Relaxed crystal structures

Mg3GaN (Pm-3m), relaxed in r2SCAN+rVV10:
{"group": "Pm-3m", "cell": {"a": 4.25}, "sites": [["Mg", "3c", 0, 0.5, 0.5], ["Ga", "1a", 0, 0, 0], ["N", "1b", 0.5, 0.5, 0.5]]}

CsNO3 (R-3c), relaxed in r2SCAN+rVV10:
{"group": "R-3c", "cell": {"a": 6.004, "c": 21.562}, "sites": [["Cs", "6b", 0, 0, 0], ["N", "6a", 0, 0, 0.25], ["O", "18e", 0.2088, 0, 0.25]]}

CsNO3 (R3m), relaxed in r2SCAN+rVV10:
{"group": "R3m", "cell": {"a": 6.154, "c": 8.16}, "sites": [["Cs", "3a", 0, 0, 0], ["N", "3a", 0, 0, 0.4113], ["O", "9b", 0.1177, -0.1177, 0.4092]]}

KNO3 (R-3c), relaxed in r2SCAN+rVV10:
{"group": "R-3c", "cell": {"a": 5.597, "c": 18.153}, "sites": [["K", "6b", 0, 0, 0], ["N", "6a", 0, 0, 0.25], ["O", "18e", 0.2237, 0, 0.25]]}

KNO3 (Pmmn), relaxed in r2SCAN+rVV10:
{"group": "Pmmn", "origin": 2, "cell": {"a": 5.095, "b": 5.443, "c": 4.713}, "sites": [["K", "2a", 0.25, 0.25, 0.1009], ["N", "2b", 0.25, 0.75, 0.4929], ["O", "2b", 0.25, 0.75, 0.2263], ["O", "4e", 0.25, 0.5505, 0.6252]]}

NaNO3 (P4332), relaxed in r2SCAN+rVV10:
{"group": "P4_332", "cell": {"a": 7.831}, "sites": [["N", "4a", 0.125, 0.125, 0.125], ["Na", "4b", 0.625, 0.625, 0.625], ["O", "12d", 0.125, 0.2383, 0.0117]]}

KNO3 (P4332), relaxed in r2SCAN+rVV10:
{"group": "P4_332", "cell": {"a": 8.954}, "sites": [["N", "4a", 0.125, 0.125, 0.125], ["K", "4b", 0.625, 0.625, 0.625], ["O", "12d", 0.125, 0.2241, 0.0259]]}

AgNO3 (P4332), relaxed in r2SCAN+rVV10:
{"group": "P4_332", "cell": {"a": 8.109}, "sites": [["N", "4a", 0.125, 0.125, 0.125], ["Ag", "4b", 0.625, 0.625, 0.625], ["O", "12d", 0.125, 0.2345, 0.0155]]}

LiNO3 (P4332), relaxed in r2SCAN+rVV10:
{"group": "P4_332", "cell": {"a": 6.888}, "sites": [["N", "4a", 0.125, 0.125, 0.125], ["Li", "4b", 0.625, 0.625, 0.625], ["O", "12d", 0.125, 0.2536, -0.0036]]}

NaNO3 (Pnma), relaxed in r2SCAN+rVV10:
{"group": "Pmcn", "cell": {"a": 5.039, "b": 7.966, "c": 5.735}, "sites": [["Na", "4c", 0.25, 0.4129, 0.7626], ["N", "4c", 0.25, 0.7628, 0.9001], ["O", "4c", 0.25, 0.9193, 0.8935], ["O", "8d", 0.4653, 0.6832, 0.8993]]}

NaNO3 (P21/m), relaxed in r2SCAN+rVV10:
{"group": "P2_1/m", "cell": {"a": 4.241, "b": 4.912, "c": 6.134, "beta": 114.51}, "sites": [["Na", "2e", 0.3275, 0.25, 0.7311], ["N", "2e", 0.2616, 0.25, 0.2508], ["O", "2e", 0.4549, 0.25, 0.1423], ["O", "4f", 0.1732, 0.0287, 0.3095]]}

CsNO3 (Pnma), relaxed in r2SCAN+rVV10:
{"group": "Pnma", "cell": {"a": 7.924, "b": 6.148, "c": 7.283}, "sites": [["Cs", "4c", 0.0178, 0.25, 0.1908], ["N", "4c", 0.1591, 0.25, 0.6308], ["O", "4c", 0.0715, 0.25, 0.7734], ["O", "8d", 0.2022, 0.0735, 0.5573]]}

CsNO3 (Pnma), relaxed in r2SCAN+rVV10:
{"group": "Pnma", "cell": {"a": 12.571, "b": 8.348, "c": 6.454}, "sites": [["Cs", "8d", 0.1236, -0.0031, 0.2226], ["N", "4c", 0.3915, 0.25, 0.2519], ["O", "4c", 0.4572, 0.25, 0.3995], ["O", "8d", 0.3597, 0.1194, 0.1802], ["N", "4c", 0.6421, 0.25, 0.8357], ["O", "4c", 0.7153, 0.25, 0.9703], ["O", "4c", 0.6659, 0.25, 0.6485], ["O", "4c", 0.5472, 0.25, 0.895]]}

CsNO3 (P31), relaxed in r2SCAN+rVV10:
{"group": "P3_1", "cell": {"a": 10.722, "c": 7.598}, "sites": [["Cs", "3a", 0.0983, 0.2207, 0], ["Cs", "3a", 0.1096, 0.555, 0.3501], ["Cs", "3a", 0.4454, 0.23, 0.3728], ["N", "3a", 0.0969, 0.8991, 0.1343], ["N", "3a", 0.1369, 0.5994, 0.8245], ["N", "3a", 0.4681, 0.2272, 0.9055], ["O", "3a", 0.0101, 0.2337, 0.4277], ["O", "3a", 0.0693, 0.8173, 0.2635], ["O", "3a", 0.0759, 0.4675, 0.7973], ["O", "3a", 0.1027, 0.6503, 0.9523], ["O", "3a", 0.1101, 0.1047, 0.3756], ["O", "3a", 0.2354, 0.6849, 0.7219], ["O", "3a", 0.4225, 0.3106, 0.945], ["O", "3a", 0.4229, 0.148, 0.7731], ["O", "3a", 0.5622, 0.2232, 0.0014]]}
